Relaxed structures: In0.375Al0.375Ga0.25P0.6875Sb0.3125/InP on InP(001)

Each layer is strained to the substrate's lattice, and an alloy is one quasirandom cell.

A superlattice of the two layers (Al7Ga7In34P40Sb8), relaxed in r2SCAN:
96
Lattice="8.3226 0 0 0 8.3226 0 0 0 34.8678" pbc="T T T"
Ga 4.273 4.125 0.558
Ga 8.24 4.129 0.617
In 4.178 0.076 0.703
Al 8.319 0.082 0.73
P 6.233 4.1 1.891
P 6.347 0.074 2.072
P 1.994 0.222 2.067
Sb 2.121 4.082 2.057
In 6.237 6.181 3.317
In 2.093 6.459 3.441
In 6.248 2.156 3.584
Ga 2.091 1.997 3.66
P 0.112 2.159 4.993
P 4.072 2.068 5.062
Sb 8.3 6.157 5.106
Sb 4.198 6.274 5.165
Al 4.278 0.197 6.547
Al 0.206 3.972 6.502
Ga 3.991 4.001 6.501
In 8.21 0.164 6.554
Sb 6.257 4.02 7.845
P 6.135 0.167 8.006
P 2.076 4.09 7.993
Sb 2.17 8.315 8.1
In 6.233 6.332 9.376
Al 6.23 1.991 9.469
Al 2.071 2.215 9.473
Al 2.07 6.039 9.454
P 8.302 2.06 10.708
P 4.165 2.175 10.664
P 4.068 6.121 10.777
P 0.079 6.236 10.818
Ga 4.277 4.098 12.036
Ga 8.204 4.098 12.005
Al 0.04 0.05 12.082
In 4.08 0.041 12.092
P 6.334 0.044 13.342
P 6.249 4.084 13.346
P 1.951 0.187 13.526
Sb 2.069 4.025 13.469
In 6.269 6.226 14.691
In 2.042 6.388 14.857
In 6.256 2.051 14.957
Ga 2.04 1.98 15.117
P 4.082 2.021 16.398
P 0.053 2.038 16.453
Sb 4.206 6.252 16.489
Sb 8.263 6.217 16.557
In 4.135 3.986 18.035
In 4.172 0.132 18.107
In 8.298 0.123 18.127
In 0.01 3.973 18.106
P 6.218 4.075 19.529
P 2.08 0.041 19.564
P 6.23 0.066 19.596
P 2.092 4.09 19.559
In 2.082 6.229 20.971
In 6.233 6.217 20.951
In 2.083 2.067 21.091
In 6.233 2.09 21.108
P 4.163 6.231 22.449
P 8.314 6.231 22.441
P 0.001 2.083 22.54
P 4.155 2.079 22.55
In 0 4.183 23.966
In 4.161 4.182 23.968
In 4.164 8.293 23.957
In 8.319 8.295 23.954
P 2.082 4.175 25.428
P 6.242 4.173 25.433
P 2.082 8.313 25.418
P 6.241 8.313 25.425
In 2.088 2.082 26.881
In 6.24 2.08 26.89
In 2.089 6.246 26.894
In 6.24 6.247 26.904
P 0.008 2.083 28.349
P 0.009 6.256 28.343
P 4.161 2.09 28.37
P 4.16 6.247 28.366
In 0.021 0.001 29.817
In 4.154 0.001 29.833
In 0.006 4.179 29.796
In 4.166 4.177 29.844
P 2.062 4.191 31.287
P 6.272 4.202 31.281
P 2.081 8.318 31.317
P 6.256 8.313 31.263
In 2.056 2.108 32.739
In 6.283 2.085 32.681
In 2.06 6.239 32.805
In 6.283 6.271 32.781
P 4.196 2.17 34.104
P 8.302 2.074 34.227
P 4.183 6.19 34.228
P 0.001 6.29 34.343
